Relaxed structures from a DFT study of a vacancy of O next to a vacancy of Ti in TiO2 (P42/mnm)

They can include metastable forms, forms that only their symmetry keeps from distorting, and reference structures, such as a clean host or a free molecule. Many lattices were held, and may come from another functional. Learned potentials proposed many of the starting structures, and made any amorphous part.

A supercell with the defect (95 O and 47 Ti atoms, charge -1, net moment 1 μB), relaxed in HSE06:
142
Lattice="0 9.1924 8.8595 9.1924 0 -8.8595 0 9.1924 -8.8595" pbc="T T T"
O 7.792 7.85 -14.784
O 8.3 5.523 -13.308
Ti 6.892 6.917 -13.261
O 5.51 8.326 -13.299
O 8.335 10.062 -13.28
O 7.782 7.812 -11.811
Ti 4.696 9.303 -11.815
O 7.817 12.385 -11.78
Ti 9.126 9.24 -11.711
O 6.002 10.592 -11.749
O 8.305 5.526 -10.369
Ti 6.882 6.836 -10.333
O 5.479 8.298 -10.325
O 3.685 10.088 -10.332
O 8.295 10.095 -10.301
Ti 6.895 11.571 -10.297
O 5.491 12.9 -10.327
O 8.31 14.702 -10.332
O 7.891 3.225 -9.012
O 6.012 5.986 -8.869
O 3.175 7.802 -8.859
O 7.79 7.794 -8.856
Ti 4.593 9.205 -8.892
O 7.788 12.401 -8.855
Ti 9.182 13.832 -8.874
O 6.01 15.197 -8.861
Ti 4.694 4.498 -8.825
Ti 9.114 4.531 -8.84
Ti 9.17 9.162 -8.821
O 5.991 10.603 -8.847
O 5.441 3.728 -7.378
O 3.692 5.5 -7.388
O 8.294 5.483 -7.383
Ti 2.356 6.775 -7.379
Ti 6.864 6.952 -7.367
O 5.482 8.283 -7.393
O 0.761 8.443 -7.386
O 3.67 10.087 -7.394
O 8.305 10.084 -7.383
Ti 2.338 11.475 -7.371
O 5.484 12.908 -7.383
O 8.293 14.712 -7.385
Ti 6.963 16.135 -7.398
Ti 6.834 11.475 -7.329
Ti 9.161 4.567 -5.95
O 3.194 3.189 -5.899
Ti 4.704 4.513 -5.938
O 1.395 6.02 -5.918
O 6.012 5.99 -5.907
O 3.171 7.798 -5.919
O 7.785 7.79 -5.918
Ti 4.57 9.179 -5.879
O 1.348 10.61 -5.91
O 5.981 10.595 -5.935
O 3.181 12.368 -5.915
O 7.785 12.399 -5.916
Ti 9.163 13.773 -5.873
Ti 4.645 13.866 -5.894
O 6.001 15.208 -5.902
O 7.879 3.24 -5.752
O 6.031 1.176 -5.696
Ti 0.158 9.058 -5.713
Ti 7.03 2.38 -4.487
O 5.47 8.296 -4.451
O 8.291 10.092 -4.466
O 5.506 3.672 -4.429
O 3.719 5.475 -4.421
O 8.316 5.53 -4.406
Ti 2.399 6.803 -4.411
Ti 6.96 6.835 -4.437
O 0.934 8.266 -4.362
O 3.685 10.079 -4.442
Ti 2.257 11.55 -4.444
O 0.942 12.917 -4.401
O 5.491 12.904 -4.438
O 3.702 14.668 -4.434
Ti 6.893 11.56 -4.341
Ti 9.089 9.211 -3.051
O 3.204 3.185 -2.959
O 1.415 5.993 -2.977
O 6.009 5.984 -2.959
O 3.198 7.774 -2.966
O 7.774 7.809 -2.964
Ti 4.639 9.229 -2.991
O 5.998 10.576 -2.995
O 3.206 12.378 -2.956
O 7.809 12.387 -2.993
O 6.003 15.213 -2.972
O 3.205 16.948 -2.966
Ti 0.06 4.636 -2.947
Ti 4.556 4.557 -2.948
O 1.384 10.607 -2.947
Ti 4.548 13.728 -2.948
Ti 0.055 13.808 -2.91
O 1.421 15.183 -2.947
O 0.936 17.449 -1.556
Ti 2.23 2.293 -1.481
O 0.941 3.731 -1.514
O 3.713 5.481 -1.485
Ti 6.783 6.888 -1.488
Ti 2.347 6.972 -1.45
O 5.46 8.248 -1.512
O 0.889 8.308 -1.472
O 8.333 10.046 -1.482
O 3.665 10.071 -1.503
Ti 2.296 11.39 -1.461
O 0.901 12.912 -1.462
O 5.505 12.883 -1.493
O 3.722 14.669 -1.484
Ti 2.46 16.053 -1.499
Ti 6.938 11.467 -1.328
O 5.97 10.49 -0.157
Ti 0.156 18.231 -0.199
O 1.346 1.415 -0.012
O 3.187 3.189 0.003
Ti 4.571 4.587 0.008
O 1.413 6.007 -0.015
O 3.168 7.776 -0.002
O 7.778 7.849 0.007
Ti 4.678 9.272 0.019
O 1.41 10.592 0.013
O 3.201 12.373 -0.006
O 1.393 15.216 0.008
Ti 2.244 6.802 1.437
O 0.894 3.711 1.475
O 3.7 5.489 1.477
O 0.89 8.291 1.479
O 5.461 8.267 1.47
O 3.739 10.106 1.499
Ti 2.288 11.586 1.468
O 0.907 12.905 1.478
Ti 4.494 9.098 2.906
Ti 0.041 9.216 2.918
O 1.402 10.591 2.945
O 1.403 5.999 2.957
O 3.174 7.767 2.966
Ti 2.274 6.897 4.444
O 0.885 8.3 4.423
O 3.656 10.072 4.448
Ti 2.326 11.442 4.426
O 0.895 12.911 4.408
O 1.384 10.613 5.901
